Relaxed point defects in SbAlO4 (P21212)

Each is one defect in a periodic cell, named by the atoms that it adds and removes. Nearby atoms may have rearranged, and its site needn't be the most stable one. Unless it was free, the lattice is the bulk crystal's, which may come from another functional.

One interstitial H atom (Al16HO64Sb16, charge +1), loosely relaxed in r2SCAN+rVV10:
97
Lattice="-8.8961 0 5.4553 -8.8961 0 -5.4553 0 -9.8885 5.4553" pbc="T T T"
O -7.726 -1.597 -3.448
Al -11.114 -0.001 -3.166
Al -6.732 -0.056 -3.142
Al -8.916 -2.469 -2.303
O -7.875 -4.049 -2.022
O -9.929 -0.873 -2.022
O -5.486 -0.867 -2.033
O -7.888 -6.607 -0.8
O -5.486 -3.258 -0.779
O -9.943 -3.244 -0.771
O -12.314 -1.687 -0.785
O -7.875 -1.676 -0.776
O -3.42 -1.671 -0.779
Sb -13.363 -0.033 -0.662
Sb -8.919 -4.923 -0.606
Sb -6.703 -7.386 0.523
Sb -11.11 -7.416 0.612
Sb -15.575 -2.476 0.588
Sb -11.124 -2.454 0.604
Sb -6.684 -2.479 0.587
Sb -2.223 -2.468 0.583
O -7.678 -9.082 0.786
O -5.633 -5.751 0.769
O -10.074 -5.734 0.779
O -7.705 -4.171 0.763
O -12.147 -4.138 0.781
O -3.262 -4.147 0.768
O -14.543 -0.781 0.755
O -5.657 -0.789 0.757
O -1.188 -0.786 0.768
O -10.136 -0.748 0.76
O -10.073 -8.302 2.023
O -5.516 -8.311 1.992
O -7.649 -6.581 2.03
O -12.148 -6.527 2.023
O -3.26 -6.529 2.03
O -5.643 -3.366 2.003
O -14.538 -3.346 2.014
O -10.084 -3.344 2.014
O -1.198 -3.349 2.013
O -12.161 -1.572 2.023
O -7.723 -1.588 2.002
O -3.26 -1.584 2.006
Al -15.579 -4.937 2.304
Al -11.114 -4.937 2.302
Al -6.662 -4.949 2.303
Al -2.229 -4.931 2.296
Al -11.105 -0.007 2.33
Al -13.345 -7.406 3.146
Al -4.447 -2.49 3.122
Al -8.893 -7.416 3.161
Al -13.348 -2.468 3.154
Al -8.892 -2.474 3.153
Al -4.382 -7.342 3.274
O -12.31 -9.004 3.429
O -7.85 -9.002 3.438
O -3.413 -8.988 3.444
O -14.387 -5.827 3.442
O -9.92 -5.829 3.429
O -1.05 -5.82 3.433
O -12.309 -4.055 3.433
O -7.859 -4.066 3.431
O -3.421 -4.059 3.437
O -9.925 -0.883 3.442
O -5.499 -0.902 3.395
O -5.473 -5.818 3.457
O -14.381 -8.214 4.682
O -9.949 -8.215 4.688
O -5.473 -8.188 4.68
O -1.029 -8.203 4.689
O -12.317 -6.624 4.685
O -7.868 -6.63 4.682
O -3.4 -6.592 4.714
O -9.925 -3.262 4.677
O -5.486 -3.249 4.676
O -7.859 -1.673 4.679
Sb -8.904 -9.885 4.865
Sb -4.455 -9.883 4.867
Sb -13.343 -4.935 4.853
Sb -8.896 -4.946 4.858
Sb -4.451 -4.912 4.884
Sb -11.124 -7.402 6.049
Sb -6.674 -7.404 6.054
O -7.712 -9.087 6.224
O -3.256 -9.09 6.225
O -10.094 -5.73 6.225
O -5.639 -5.724 6.235
O -7.708 -4.153 6.223
O -12.286 -9.056 6.26
H -13.564 -8.688 6.982
O -10.109 -8.303 7.47
O -5.642 -8.297 7.471
O -7.716 -6.527 7.47
Al -6.692 -9.885 7.732
Al -8.912 -7.408 8.6
O -7.866 -8.997 8.894
Sb -8.894 -9.885 10.318

One interstitial H atom (Al16HO64Sb16, charge -1), loosely relaxed in r2SCAN+rVV10:
97
Lattice="-8.8961 0 5.4553 -8.8961 0 -5.4553 0 -9.8885 5.4553" pbc="T T T"
O -7.691 -1.642 -3.408
Al -6.665 -0.036 -3.164
Al -8.913 -2.461 -2.311
O -7.888 -4.008 -2.052
O -9.94 -0.876 -2.026
O -5.488 -0.892 -2.004
O -7.762 -6.437 -1.012
O -5.497 -3.264 -0.768
O -9.944 -3.239 -0.776
O -12.312 -1.656 -0.774
O -7.875 -1.663 -0.766
O -3.43 -1.677 -0.767
Sb -8.899 -4.917 -0.632
H -8.524 -7.601 0.633
Sb -11.105 -7.411 0.593
Sb -6.861 -7.431 0.61
Sb -15.568 -2.479 0.592
Sb -11.129 -2.455 0.597
Sb -6.685 -2.463 0.596
Sb -2.248 -2.472 0.595
O -7.522 -9.447 0.695
O -5.694 -5.757 0.765
O -10.07 -5.728 0.762
O -3.288 -4.151 0.778
O -12.146 -4.148 0.78
O -7.727 -4.125 0.766
O -14.409 -0.9 0.829
O -10.088 -0.777 0.771
O -5.644 -0.782 0.775
O -1.212 -0.796 0.77
O -10.089 -8.3 2.033
O -5.693 -8.304 1.998
O -12.146 -6.535 2.018
O -3.284 -6.531 2.009
O -14.532 -3.376 2.016
O -10.093 -3.349 2.02
O -5.644 -3.339 2.026
O -1.213 -3.348 2.013
O -12.132 -1.592 2.049
O -7.714 -1.576 2.02
O -3.278 -1.583 2.023
O -7.645 -6.43 2.21
Al -11.139 -9.887 2.304
Al -15.588 -4.945 2.311
Al -11.132 -4.935 2.313
Al -6.658 -4.926 2.32
Al -2.252 -4.937 2.29
Al -4.497 -7.419 3.115
Al -13.358 -7.413 3.167
Al -8.884 -7.381 3.174
Al -13.352 -2.485 3.157
Al -8.899 -2.475 3.157
Al -4.456 -2.46 3.178
O -12.332 -9.003 3.442
O -7.873 -9.005 3.415
O -3.435 -9.001 3.423
O -14.352 -5.817 3.395
O -5.455 -5.813 3.448
O -1.079 -5.804 3.421
O -7.868 -4.038 3.45
O -3.413 -4.047 3.442
O -9.929 -0.88 3.437
O -9.955 -5.814 3.452
O -12.323 -4.064 3.46
O -5.506 -0.876 3.452
O -14.407 -8.185 4.71
O -9.942 -8.201 4.68
O -5.493 -8.205 4.672
O -1.04 -8.219 4.661
O -12.319 -6.625 4.682
O -7.898 -6.629 4.72
O -3.41 -6.633 4.691
O -9.956 -3.264 4.685
O -5.473 -3.274 4.684
O -7.88 -1.733 4.666
Sb -8.903 -9.875 4.85
Sb -13.385 -9.862 4.882
Sb -4.453 -9.88 4.859
Sb -13.387 -4.966 4.876
Sb -8.904 -4.933 4.862
Sb -4.43 -4.949 4.868
Sb -8.878 -0.025 4.866
Sb -6.671 -7.409 6.043
Sb -11.132 -7.41 6.051
O -12.152 -9.095 6.232
O -7.706 -9.092 6.217
O -3.259 -9.09 6.225
O -10.114 -5.72 6.221
O -5.636 -5.736 6.218
O -7.707 -4.158 6.222
O -7.725 -6.519 7.421
O -10.088 -8.282 7.473
O -5.647 -8.294 7.473
Al -11.116 -9.877 7.759
Al -6.685 -9.876 7.759
Al -8.886 -7.376 8.604
O -7.872 -8.988 8.891
